Relaxed structures from a DFT study of HNEtMe adsorbed on amorphous SiO2 with 4.1 OH per nm²

They can include metastable forms and reference structures, such as a clean host or a free molecule. Learned potentials proposed many of the starting structures, and made any amorphous part.

A slab (C3H21NO60Si29), relaxed in r2SCAN+rVV10 with the first 34 atoms held:
114
Lattice="12.0481 0 0 -0.1842 12.0409 0 0 0 32" pbc="T T F"
H 6.495 8.504 5
H 1.397 2.37 5.221
H 5.891 4.253 5.189
H 11.44 11.547 5.236
O 0.269 11.591 5.618
O 0.771 2.226 5.933
O 8.161 3.645 6.092
H 10.633 4.226 6.212
Si 6.606 3.958 6.436
Si 6.571 8.685 6.449
Si 0.771 0.764 6.654
O 7.192 10.182 6.744
H 2.94 4.14 6.884
Si 9.444 3.98 7.027
O 5.941 2.668 7.147
O 7.549 7.546 7.092
O 5.076 8.57 7.086
O 2.237 0.405 7.21
O 6.488 5.182 7.481
O 9.145 0.083 7.704
O 11.695 0.874 7.784
O 9.067 5.368 7.81
O 3.884 10.753 7.875
O 9.703 2.679 7.951
Si 7.654 6.183 7.968
Si 7.948 10.878 8
Si 3.326 0.06 8.346
Si 10.2 1.178 8.301
Si 4.285 9.267 8.312
O 8.806 9.659 8.647
O 2.967 8.441 8.835
O 6.863 11.426 9.101
O 5.329 9.28 9.562
O 2.308 11.819 9.685
Si 3.024 4.295 8.328
O 3.031 5.891 8.455
O 4.472 1.163 8.661
Si 5.369 2.511 8.668
O 4.388 3.742 8.992
O 1.812 3.589 9.147
O 7.313 6.418 9.532
Si 2.856 7.017 9.569
O 6.538 2.615 9.802
O 10.358 1.101 9.903
Si 9.189 9.46 10.214
O 1.411 6.774 10.259
O 11.732 3.282 10.549
O 10.677 9.985 10.486
O 4.136 7.03 10.578
Si 1.3 3.316 10.659
O 8.994 7.95 10.707
Si 7.108 11.492 10.705
O 9.046 3.178 10.794
Si 10.459 2.368 10.917
Si 4.966 8.399 10.913
O 7.985 0.857 11.025
Si 7.612 2.428 11.007
Si 7.655 7.066 10.969
Si 2 0.278 11.137
O 8.171 10.352 11.107
O 1.939 1.915 11.223
O 0.321 11.783 11.36
O 6.41 7.991 11.496
O 1.699 4.571 11.638
Si 1.166 6.125 11.732
O 5.866 11.351 11.732
Si 11.433 10.553 11.791
O 3.981 9.265 11.853
O 7.938 6.019 12.153
O 11.713 6.168 12.316
O 0.248 9.313 12.346
O 2.742 11.619 12.273
O 10.752 1.822 12.41
O 7.105 2.739 12.509
O 1.979 7.17 12.695
O 10.364 11.195 12.864
Si 3.359 10.271 12.958
Si 10.287 0.668 13.431
Si 1.164 8.429 13.363
H 7.94 10.281 13.354
Si 5.944 11.285 13.385
H 1.537 3.041 13.713
Si 8.301 6.398 13.715
O 9.717 7.208 13.691
O 8.75 0.948 13.789
O 7.112 10.25 13.849
Si 7.383 1.86 13.874
Si 11.194 6.539 13.861
O 2.276 9.485 13.882
O 4.551 10.706 13.941
O 6.234 0.729 13.986
H 3.531 4.338 14.191
H 6.997 8.188 14.169
O 7.13 7.26 14.406
O 0.153 7.74 14.415
O 8.53 5.035 14.568
H 2.155 5.331 14.668
O 11.237 0.855 14.758
C 1.815 3.196 14.755
H 9.506 4.948 14.787
O 11.135 5.264 14.787
C 2.702 4.414 14.895
H 7.703 3.7 15.037
H 2.322 2.292 15.104
H -0.065 4.213 15.123
O 7.337 2.792 15.165
H 11.313 0.089 15.331
H -0.023 2.494 15.306
N 0.535 3.33 15.502
H 3.127 4.503 15.895
C 0.684 3.483 16.961
H 1.145 4.443 17.176
H 1.301 2.68 17.366
H 11.744 3.459 17.414

A slab (C3H21NO60Si29), relaxed in r2SCAN+rVV10 with the first 34 atoms held:
114
Lattice="12.0481 0 0 -0.1842 12.0409 0 0 0 32" pbc="T T F"
H 6.495 8.504 5
H 1.397 2.37 5.221
H 5.891 4.253 5.189
H 11.44 11.547 5.236
O 0.269 11.591 5.618
O 0.771 2.226 5.933
O 8.161 3.645 6.092
H 10.633 4.226 6.212
Si 6.606 3.958 6.436
Si 6.571 8.685 6.449
Si 0.771 0.764 6.654
O 7.192 10.182 6.744
H 2.94 4.14 6.884
Si 9.444 3.98 7.027
O 5.941 2.668 7.147
O 7.549 7.546 7.092
O 5.076 8.57 7.086
O 2.237 0.405 7.21
O 6.488 5.182 7.481
O 9.145 0.083 7.704
O 11.695 0.874 7.784
O 9.067 5.368 7.81
O 3.884 10.753 7.875
O 9.703 2.679 7.951
Si 7.654 6.183 7.968
Si 7.948 10.878 8
Si 3.326 0.06 8.346
Si 10.2 1.178 8.301
Si 4.285 9.267 8.312
O 8.806 9.659 8.647
O 2.967 8.441 8.835
O 6.863 11.426 9.101
O 5.329 9.28 9.562
O 2.308 11.819 9.685
Si 3.023 4.294 8.329
O 3.024 5.889 8.459
O 4.471 1.163 8.661
Si 5.369 2.512 8.668
O 4.389 3.744 8.991
O 1.814 3.581 9.147
O 7.312 6.418 9.532
Si 2.855 7.019 9.57
O 6.536 2.613 9.805
O 10.357 1.099 9.903
Si 9.189 9.459 10.214
O 1.408 6.784 10.261
O 11.73 3.281 10.544
O 10.678 9.982 10.487
O 4.136 7.03 10.578
Si 1.298 3.313 10.659
O 8.994 7.948 10.707
Si 7.108 11.491 10.705
O 9.045 3.178 10.789
Si 10.456 2.368 10.913
Si 4.967 8.399 10.913
O 7.985 0.856 11.027
Si 7.612 2.426 11.007
Si 7.655 7.064 10.969
Si 1.999 0.278 11.137
O 8.171 10.351 11.107
O 1.938 1.915 11.23
O 0.32 11.782 11.358
O 6.41 7.989 11.496
O 1.693 4.575 11.631
Si 1.162 6.13 11.732
O 5.866 11.35 11.732
Si 11.434 10.55 11.791
O 3.982 9.265 11.854
O 7.939 6.016 12.153
O 11.708 6.173 12.314
O 0.255 9.313 12.343
O 2.74 11.617 12.274
O 10.747 1.823 12.406
O 7.113 2.737 12.513
O 1.977 7.163 12.703
O 10.365 11.194 12.863
Si 3.358 10.269 12.959
Si 10.293 0.668 13.43
Si 1.165 8.428 13.366
H 7.941 10.281 13.364
Si 5.944 11.284 13.385
Si 8.3 6.391 13.716
O 9.713 7.205 13.695
O 8.757 0.942 13.799
Si 7.391 1.856 13.877
H 1.956 3.857 13.855
Si 11.193 6.542 13.861
O 2.278 9.482 13.884
O 7.108 10.246 13.85
O 4.548 10.71 13.942
O 6.238 0.728 13.985
H 6.992 8.175 14.172
O 7.126 7.248 14.408
O 0.145 7.747 14.415
H 2.466 1.485 14.508
H 3.882 2.524 14.622
O 8.534 5.025 14.565
O 11.264 0.873 14.736
H 9.509 4.939 14.785
O 11.142 5.262 14.784
H 0.243 2.517 14.946
C 2.027 3.565 14.902
C 2.897 2.332 15.047
H 7.703 3.695 15.042
H -0.022 4.231 15.055
O 7.335 2.787 15.168
H 11.325 0.136 15.348
N 0.632 3.361 15.376
H 2.432 4.415 15.456
H 3.046 2.044 16.088
C 0.488 3.233 16.838
H 11.481 3.106 17.069
H 1.052 2.382 17.215
H 0.847 4.149 17.304

A slab (C3H21NO60Si29), relaxed in r2SCAN+rVV10 with the first 34 atoms held:
114
Lattice="12.0481 0 0 -0.1842 12.0409 0 0 0 32" pbc="T T F"
H 6.495 8.504 5
H 1.397 2.37 5.221
H 5.891 4.253 5.189
H 11.44 11.547 5.236
O 0.269 11.591 5.618
O 0.771 2.226 5.933
O 8.161 3.645 6.092
H 10.633 4.226 6.212
Si 6.606 3.958 6.436
Si 6.571 8.685 6.449
Si 0.771 0.764 6.654
O 7.192 10.182 6.744
H 2.94 4.14 6.884
Si 9.444 3.98 7.027
O 5.941 2.668 7.147
O 7.549 7.546 7.092
O 5.076 8.57 7.086
O 2.237 0.405 7.21
O 6.488 5.182 7.481
O 9.145 0.083 7.704
O 11.695 0.874 7.784
O 9.067 5.368 7.81
O 3.884 10.753 7.875
O 9.703 2.679 7.951
Si 7.654 6.183 7.968
Si 7.948 10.878 8
Si 3.326 0.06 8.346
Si 10.2 1.178 8.301
Si 4.285 9.267 8.312
O 8.806 9.659 8.647
O 2.967 8.441 8.835
O 6.863 11.426 9.101
O 5.329 9.28 9.562
O 2.308 11.819 9.685
Si 3.02 4.294 8.331
O 3.017 5.889 8.465
O 4.472 1.164 8.662
Si 5.369 2.513 8.669
O 4.39 3.746 8.99
O 1.815 3.582 9.154
O 7.311 6.416 9.533
Si 2.852 7.021 9.576
O 6.535 2.615 9.809
O 10.359 1.097 9.902
Si 9.192 9.457 10.212
O 1.41 6.789 10.278
O 11.733 3.28 10.549
O 10.686 9.971 10.476
O 4.135 7.033 10.581
Si 1.301 3.314 10.668
O 8.994 7.947 10.704
Si 7.113 11.492 10.704
O 9.049 3.179 10.787
Si 10.46 2.365 10.913
Si 4.966 8.402 10.914
O 7.99 0.857 11.023
Si 7.617 2.428 11.007
Si 7.652 7.067 10.967
Si 2.002 0.279 11.137
O 8.179 10.354 11.106
O 1.94 1.913 11.229
O 0.323 11.779 11.352
O 6.411 7.997 11.493
O 1.693 4.574 11.64
Si 1.165 6.125 11.745
O 5.873 11.355 11.736
Si 11.447 10.539 11.777
O 3.984 9.269 11.857
O 7.929 6.026 12.159
O 11.71 6.174 12.331
O 0.277 9.306 12.324
O 2.742 11.62 12.275
O 10.747 1.813 12.403
O 7.132 2.733 12.519
O 1.982 7.155 12.721
O 10.377 11.172 12.854
Si 3.363 10.276 12.96
Si 10.309 0.646 13.421
Si 1.174 8.43 13.365
H 7.95 10.289 13.37
Si 5.951 11.289 13.389
Si 8.283 6.433 13.715
O 9.703 7.238 13.681
O 8.775 0.922 13.799
O 7.114 10.246 13.85
Si 7.418 1.85 13.878
Si 11.18 6.57 13.862
O 2.283 9.487 13.887
O 4.555 10.716 13.942
O 6.258 0.73 13.997
H 2.359 2.888 14.238
H 6.994 8.239 14.154
H 2.115 4.636 14.347
O 7.115 7.309 14.392
O 0.139 7.77 14.415
O 8.503 5.083 14.593
O 11.282 0.824 14.731
H 9.481 5.005 14.809
O 11.096 5.313 14.812
C 2.44 3.754 14.899
H 7.724 3.712 15.02
H 11.456 0.023 15.231
H 0.1 2.522 15.219
O 7.408 2.787 15.168
H 3.492 3.883 15.152
H 11.81 4.246 15.277
N 0.192 3.343 15.823
C 1.618 3.57 16.156
H 1.974 2.722 16.748
H 10.362 2.936 16.659
H 1.657 4.46 16.787
C 11.376 3.138 17
H 11.736 2.3 17.597
H 11.38 4.048 17.596

A slab (C3H21NO60Si29), relaxed in r2SCAN+rVV10 with the first 34 atoms held:
114
Lattice="12.0481 0 0 -0.1842 12.0409 0 0 0 32" pbc="T T F"
H 6.495 8.504 5
H 1.397 2.37 5.221
H 5.891 4.253 5.189
H 11.44 11.547 5.236
O 0.269 11.591 5.618
O 0.771 2.226 5.933
O 8.161 3.645 6.092
H 10.633 4.226 6.212
Si 6.606 3.958 6.436
Si 6.571 8.685 6.449
Si 0.771 0.764 6.654
O 7.192 10.182 6.744
H 2.94 4.14 6.884
Si 9.444 3.98 7.027
O 5.941 2.668 7.147
O 7.549 7.546 7.092
O 5.076 8.57 7.086
O 2.237 0.405 7.21
O 6.488 5.182 7.481
O 9.145 0.083 7.704
O 11.695 0.874 7.784
O 9.067 5.368 7.81
O 3.884 10.753 7.875
O 9.703 2.679 7.951
Si 7.654 6.183 7.968
Si 7.948 10.878 8
Si 3.326 0.06 8.346
Si 10.2 1.178 8.301
Si 4.285 9.267 8.312
O 8.806 9.659 8.647
O 2.967 8.441 8.835
O 6.863 11.426 9.101
O 5.329 9.28 9.562
O 2.308 11.819 9.685
Si 3.02 4.294 8.331
O 3.016 5.889 8.466
O 4.471 1.164 8.662
Si 5.369 2.513 8.669
O 4.39 3.746 8.989
O 1.815 3.582 9.155
O 7.311 6.416 9.533
Si 2.851 7.021 9.576
O 6.535 2.615 9.809
O 10.359 1.097 9.902
Si 9.192 9.457 10.211
O 1.41 6.79 10.28
O 11.733 3.28 10.55
O 10.686 9.971 10.476
O 4.135 7.034 10.581
Si 1.3 3.315 10.669
O 8.993 7.947 10.704
Si 7.113 11.492 10.704
O 9.049 3.179 10.787
Si 10.46 2.365 10.913
Si 4.966 8.402 10.914
O 7.99 0.857 11.023
Si 7.617 2.428 11.007
Si 7.652 7.067 10.967
Si 2.002 0.279 11.137
O 8.179 10.354 11.106
O 1.94 1.914 11.23
O 0.322 11.78 11.351
O 6.411 7.997 11.493
O 1.692 4.574 11.641
Si 1.164 6.125 11.747
O 5.874 11.355 11.736
Si 11.448 10.538 11.776
O 3.984 9.269 11.857
O 7.928 6.027 12.159
O 11.71 6.174 12.332
O 0.28 9.306 12.321
O 2.742 11.62 12.275
O 10.747 1.812 12.403
O 7.132 2.733 12.519
O 1.982 7.154 12.724
O 10.379 11.171 12.854
Si 3.363 10.276 12.96
Si 10.309 0.645 13.42
Si 1.174 8.43 13.366
H 7.949 10.287 13.37
Si 5.951 11.29 13.389
Si 8.282 6.434 13.715
O 9.701 7.24 13.679
O 8.775 0.919 13.797
Si 7.419 1.85 13.878
Si 11.178 6.574 13.863
O 2.283 9.487 13.888
O 7.114 10.246 13.85
O 4.555 10.717 13.942
O 6.259 0.73 13.997
H 2.322 2.851 14.246
H 6.993 8.24 14.155
H 2.103 4.603 14.347
O 7.114 7.311 14.391
O 0.137 7.773 14.414
O 8.502 5.085 14.594
O 11.28 0.822 14.732
H 9.481 5.01 14.81
O 11.092 5.319 14.816
C 2.416 3.72 14.903
H 7.727 3.712 15.019
H 11.462 0.02 15.227
H 0.066 2.516 15.235
O 7.413 2.787 15.168
H 3.47 3.835 15.153
H 11.795 4.245 15.283
N 0.167 3.341 15.834
C 1.596 3.553 16.163
H 10.332 2.961 16.674
H 1.943 2.704 16.758
H 1.647 4.446 16.789
C 11.349 3.153 17.012
H 11.699 2.314 17.614
H 11.364 4.066 17.604

A slab (C3H21NO60Si29), relaxed in r2SCAN+rVV10 with the first 34 atoms held:
114
Lattice="12.0481 0 0 -0.1842 12.0409 0 0 0 32" pbc="T T F"
H 6.495 8.504 5
H 1.397 2.37 5.221
H 5.891 4.253 5.189
H 11.44 11.547 5.236
O 0.269 11.591 5.618
O 0.771 2.226 5.933
O 8.161 3.645 6.092
H 10.633 4.226 6.212
Si 6.606 3.958 6.436
Si 6.571 8.685 6.449
Si 0.771 0.764 6.654
O 7.192 10.182 6.744
H 2.94 4.14 6.884
Si 9.444 3.98 7.027
O 5.941 2.668 7.147
O 7.549 7.546 7.092
O 5.076 8.57 7.086
O 2.237 0.405 7.21
O 6.488 5.182 7.481
O 9.145 0.083 7.704
O 11.695 0.874 7.784
O 9.067 5.368 7.81
O 3.884 10.753 7.875
O 9.703 2.679 7.951
Si 7.654 6.183 7.968
Si 7.948 10.878 8
Si 3.326 0.06 8.346
Si 10.2 1.178 8.301
Si 4.285 9.267 8.312
O 8.806 9.659 8.647
O 2.967 8.441 8.835
O 6.863 11.426 9.101
O 5.329 9.28 9.562
O 2.308 11.819 9.685
Si 3.019 4.294 8.329
O 3.014 5.891 8.458
O 4.468 1.166 8.659
Si 5.368 2.512 8.667
O 4.386 3.746 8.99
O 1.808 3.601 9.159
O 7.323 6.409 9.539
Si 2.849 7.02 9.567
O 6.534 2.617 9.799
O 10.35 1.091 9.903
Si 9.203 9.467 10.212
O 1.403 6.788 10.273
O 11.723 3.279 10.539
O 10.69 9.988 10.5
O 4.127 7.028 10.58
Si 1.288 3.309 10.665
O 9.014 7.947 10.697
Si 7.108 11.466 10.719
O 9.039 3.169 10.778
Si 10.451 2.357 10.916
Si 4.966 8.4 10.905
O 7.951 0.848 11.048
Si 7.605 2.421 11.004
Si 7.668 7.079 10.964
Si 2.002 0.283 11.136
O 8.183 10.342 11.091
O 1.944 1.918 11.218
O 0.332 11.781 11.359
O 6.403 7.979 11.481
O 1.671 4.573 11.653
Si 1.163 6.125 11.734
Si 11.41 10.587 11.815
O 5.88 11.268 11.756
O 3.968 9.236 11.863
O 7.964 6.061 12.181
O 11.702 6.158 12.342
O 2.757 11.621 12.261
O 10.746 1.838 12.407
O 0.217 9.326 12.38
O 7.107 2.771 12.501
H 4.123 5.266 12.604
O 1.96 7.169 12.715
Si 3.374 10.287 12.948
O 10.368 11.25 12.874
H 5.775 4.948 13.131
C 4.727 4.862 13.417
Si 1.161 8.46 13.366
Si 5.986 11.251 13.419
Si 10.29 0.713 13.477
H 4.502 3.799 13.511
Si 8.233 6.522 13.737
O 8.758 1.043 13.835
Si 11.191 6.607 13.839
O 9.712 7.212 13.791
H 4.099 7.372 13.839
O 6.228 0.729 13.936
Si 7.357 1.876 13.865
O 2.295 9.483 13.878
O 4.561 10.682 13.943
H 7.198 9.408 14.007
O 7.206 10.385 13.982
H 6.113 7.317 14.341
O 7.155 7.574 14.263
O 0.165 7.742 14.432
N 4.68 7.026 14.599
H 11.744 4.579 14.715
O 8.31 5.175 14.665
C 4.439 5.578 14.72
O 11.254 0.951 14.761
O 11.116 5.298 14.813
H 9.216 4.959 14.939
H 7.491 3.742 15.034
H 3.401 5.402 15.038
O 7.2 2.816 15.15
H 11.124 0.398 15.533
H 5.086 5.204 15.518
H 4.498 8.817 15.68
C 4.345 7.75 15.83
H 3.308 7.577 16.138
H 5.008 7.408 16.625

A slab (C3H21NO60Si29), relaxed in r2SCAN+rVV10 with the first 34 atoms held:
114
Lattice="12.0481 0 0 -0.1842 12.0409 0 0 0 32" pbc="T T F"
H 6.495 8.504 5
H 1.397 2.37 5.221
H 5.891 4.253 5.189
H 11.44 11.547 5.236
O 0.269 11.591 5.618
O 0.771 2.226 5.933
O 8.161 3.645 6.092
H 10.633 4.226 6.212
Si 6.606 3.958 6.436
Si 6.571 8.685 6.449
Si 0.771 0.764 6.654
O 7.192 10.182 6.744
H 2.94 4.14 6.884
Si 9.444 3.98 7.027
O 5.941 2.668 7.147
O 7.549 7.546 7.092
O 5.076 8.57 7.086
O 2.237 0.405 7.21
O 6.488 5.182 7.481
O 9.145 0.083 7.704
O 11.695 0.874 7.784
O 9.067 5.368 7.81
O 3.884 10.753 7.875
O 9.703 2.679 7.951
Si 7.654 6.183 7.968
Si 7.948 10.878 8
Si 3.326 0.06 8.346
Si 10.2 1.178 8.301
Si 4.285 9.267 8.312
O 8.806 9.659 8.647
O 2.967 8.441 8.835
O 6.863 11.426 9.101
O 5.329 9.28 9.562
O 2.308 11.819 9.685
Si 3.017 4.295 8.329
O 3.02 5.891 8.457
O 4.472 1.163 8.661
Si 5.367 2.514 8.669
O 4.383 3.743 8.99
O 1.804 3.595 9.15
O 7.315 6.419 9.534
Si 2.853 7.019 9.569
O 6.533 2.622 9.805
O 10.355 1.098 9.903
Si 9.192 9.467 10.215
O 1.408 6.788 10.269
O 10.679 9.991 10.495
O 11.729 3.28 10.555
O 4.135 7.029 10.578
Si 1.297 3.314 10.664
O 8.996 7.955 10.711
Si 7.107 11.491 10.704
O 9.045 3.178 10.789
Si 10.456 2.362 10.921
Si 4.963 8.4 10.911
O 7.973 0.86 11.028
Si 7.61 2.432 11.008
Si 7.654 7.074 10.966
Si 2.004 0.281 11.138
O 8.174 10.356 11.105
O 1.948 1.915 11.208
O 0.328 11.783 11.368
O 6.407 7.993 11.495
O 1.697 4.576 11.637
Si 1.171 6.125 11.735
O 5.865 11.335 11.73
O 3.971 9.261 11.848
Si 11.426 10.567 11.804
O 7.937 6.032 12.16
O 11.713 6.166 12.329
O 2.755 11.624 12.271
O 10.74 1.821 12.411
O 0.238 9.314 12.353
O 7.113 2.748 12.514
O 1.973 7.167 12.709
O 10.362 11.208 12.875
Si 3.366 10.277 12.954
Si 1.171 8.445 13.359
H 7.983 10.351 13.427
Si 5.949 11.28 13.382
Si 10.298 0.685 13.464
H 2.795 2.683 13.742
Si 8.276 6.422 13.718
O 9.713 7.197 13.712
O 8.742 0.938 13.793
Si 11.199 6.579 13.847
Si 7.381 1.853 13.872
H 1.047 2.911 13.904
O 2.282 9.492 13.882
O 7.123 10.254 13.855
O 4.563 10.686 13.94
O 6.225 0.728 13.969
H 7.01 8.246 14.15
O 7.128 7.317 14.395
O 0.159 7.754 14.422
C 1.99 2.87 14.452
H 2.345 5.003 14.512
O 8.46 5.061 14.592
O 11.235 0.896 14.773
H 9.398 4.923 14.849
O 11.144 5.306 14.816
H 1.941 2.021 15.137
H 7.633 3.692 15.053
O 7.311 2.773 15.172
C 2.243 4.16 15.202
H -0.051 4.901 15.34
H 11.194 0.225 15.457
H 3.18 4.1 15.77
N 1.119 4.467 16.105
H 1.586 6.472 16.455
H 0.885 3.628 16.628
C 1.417 5.563 17.033
H 2.305 5.362 17.639
H 0.561 5.73 17.686

A slab (C3H21NO60Si29), relaxed in r2SCAN+rVV10 with the first 34 atoms held:
114
Lattice="12.0481 0 0 -0.1842 12.0409 0 0 0 32" pbc="T T F"
H 6.495 8.504 5
H 1.397 2.37 5.221
H 5.891 4.253 5.189
H 11.44 11.547 5.236
O 0.269 11.591 5.618
O 0.771 2.226 5.933
O 8.161 3.645 6.092
H 10.633 4.226 6.212
Si 6.606 3.958 6.436
Si 6.571 8.685 6.449
Si 0.771 0.764 6.654
O 7.192 10.182 6.744
H 2.94 4.14 6.884
Si 9.444 3.98 7.027
O 5.941 2.668 7.147
O 7.549 7.546 7.092
O 5.076 8.57 7.086
O 2.237 0.405 7.21
O 6.488 5.182 7.481
O 9.145 0.083 7.704
O 11.695 0.874 7.784
O 9.067 5.368 7.81
O 3.884 10.753 7.875
O 9.703 2.679 7.951
Si 7.654 6.183 7.968
Si 7.948 10.878 8
Si 3.326 0.06 8.346
Si 10.2 1.178 8.301
Si 4.285 9.267 8.312
O 8.806 9.659 8.647
O 2.967 8.441 8.835
O 6.863 11.426 9.101
O 5.329 9.28 9.562
O 2.308 11.819 9.685
Si 3.02 4.295 8.329
O 3.037 5.892 8.445
O 4.473 1.161 8.66
Si 5.368 2.511 8.668
O 4.382 3.739 8.992
O 1.804 3.609 9.159
O 7.319 6.422 9.534
Si 2.861 7.015 9.56
O 6.536 2.621 9.799
O 10.347 1.093 9.903
O 1.409 6.771 10.243
Si 9.195 9.47 10.214
O 10.681 9.999 10.485
O 11.727 3.264 10.563
O 4.137 7.025 10.575
Si 1.294 3.311 10.668
O 9 7.958 10.716
Si 7.104 11.487 10.706
O 9.042 3.172 10.797
Si 10.449 2.349 10.931
Si 4.964 8.398 10.911
O 7.959 0.858 11.041
Si 7.603 2.432 11.011
Si 7.66 7.074 10.968
Si 2.009 0.283 11.14
O 8.176 10.357 11.104
O 1.957 1.922 11.224
O 0.326 11.8 11.361
O 6.407 7.984 11.499
O 1.68 4.578 11.651
Si 1.157 6.138 11.715
O 5.861 11.315 11.727
O 3.968 9.255 11.845
Si 11.426 10.58 11.794
O 7.951 6.023 12.152
O 11.697 6.184 12.299
O 0.245 9.331 12.333
O 2.756 11.619 12.269
O 10.726 1.806 12.42
O 7.089 2.76 12.509
O 1.96 7.176 12.688
O 10.357 11.216 12.858
Si 3.364 10.27 12.953
Si 1.162 8.456 13.348
Si 5.945 11.268 13.38
Si 10.265 0.669 13.476
H 7.991 10.352 13.47
Si 8.287 6.371 13.719
O 8.719 0.973 13.805
H 1.797 4.164 13.834
Si 11.211 6.57 13.838
O 9.713 7.159 13.751
O 6.2 0.725 13.947
Si 7.342 1.862 13.867
H 3.983 5.223 13.877
O 2.281 9.486 13.877
O 7.118 10.251 13.867
O 4.562 10.671 13.939
H 6.995 8.161 14.192
O 7.119 7.228 14.416
O 0.146 7.765 14.399
O 8.496 4.989 14.555
O 11.157 0.734 14.826
H 1.062 2.171 14.772
N 1.57 4.207 14.825
H 0.144 4.775 14.848
H 9.43 4.853 14.816
O 11.246 5.265 14.774
C 3.941 5.034 14.953
H 7.598 3.679 15.071
H 4.367 4.048 15.148
O 7.244 2.771 15.175
H 2.138 6.168 15.274
H 2.709 2.471 15.357
C 1.68 2.845 15.363
H 4.584 5.772 15.436
H 10.847 1.299 15.536
C 2.513 5.158 15.459
H 1.316 2.837 16.391
H 2.458 4.994 16.537

A slab (H12O60Si29), relaxed in r2SCAN+rVV10 with the first 34 atoms held:
101
Lattice="12.0481 0 0 -0.1842 12.0409 0 0 0 28" pbc="T T F"
H 6.495 8.504 5
H 1.397 2.37 5.221
H 5.891 4.253 5.189
H 11.44 11.547 5.236
O 0.269 11.591 5.618
O 0.771 2.226 5.933
O 8.161 3.645 6.092
H 10.633 4.226 6.212
Si 6.606 3.958 6.436
Si 6.571 8.685 6.449
Si 0.771 0.764 6.654
O 7.192 10.182 6.744
H 2.94 4.14 6.884
Si 9.444 3.98 7.027
O 5.941 2.668 7.147
O 7.549 7.546 7.092
O 5.076 8.57 7.086
O 2.237 0.405 7.21
O 6.488 5.182 7.481
O 9.145 0.083 7.704
O 11.695 0.874 7.784
O 9.067 5.368 7.81
O 3.884 10.753 7.875
O 9.703 2.679 7.951
Si 7.654 6.183 7.968
Si 7.948 10.878 8
Si 3.326 0.06 8.346
Si 10.2 1.178 8.301
Si 4.285 9.267 8.312
O 8.806 9.659 8.647
O 2.967 8.441 8.835
O 6.863 11.426 9.101
O 5.329 9.28 9.562
O 2.308 11.819 9.685
Si 3.016 4.294 8.328
O 3.011 5.892 8.452
O 4.469 1.165 8.659
Si 5.366 2.514 8.667
O 4.384 3.747 8.987
O 1.806 3.6 9.156
O 7.308 6.421 9.534
Si 2.845 7.017 9.564
O 6.535 2.629 9.796
O 10.346 1.093 9.903
Si 9.2 9.476 10.215
O 1.4 6.782 10.268
O 11.725 3.28 10.541
O 10.688 9.986 10.506
O 4.126 7.026 10.574
Si 1.292 3.31 10.667
O 8.995 7.956 10.71
Si 7.105 11.479 10.717
O 9.041 3.175 10.778
Si 10.452 2.36 10.918
Si 4.947 8.404 10.903
Si 7.602 2.438 11.008
Si 7.651 7.088 10.956
Si 2.008 0.282 11.14
O 7.938 0.863 11.052
O 8.18 10.353 11.091
O 1.944 1.917 11.215
O 0.337 11.776 11.365
O 6.382 7.97 11.507
O 1.684 4.573 11.649
Si 1.176 6.124 11.737
O 5.875 11.272 11.748
Si 11.411 10.587 11.823
O 3.957 9.246 11.853
O 7.943 6.044 12.159
O 2.768 11.628 12.265
O 10.744 1.837 12.407
O 11.714 6.141 12.353
O 0.209 9.324 12.389
O 7.103 2.805 12.501
O 1.961 7.181 12.705
O 10.36 11.253 12.873
Si 3.377 10.288 12.955
Si 1.173 8.464 13.367
Si 5.978 11.285 13.409
Si 10.276 0.717 13.476
Si 8.282 6.46 13.698
O 8.742 1.056 13.816
Si 11.217 6.603 13.848
O 9.725 7.194 13.775
O 6.201 0.764 13.909
Si 7.345 1.897 13.859
H 6.297 7.447 13.901
O 2.289 9.501 13.881
O 4.58 10.669 13.938
H 7.275 9.506 13.995
O 7.24 10.472 13.977
O 7.19 7.538 14.246
O 0.174 7.745 14.436
O 8.35 5.144 14.646
O 11.229 0.951 14.768
O 11.114 5.31 14.839
H 11.809 4.648 14.866
H 9.253 4.933 14.939
H 7.481 3.733 15.074
O 7.2 2.806 15.166
H 11.11 0.384 15.532
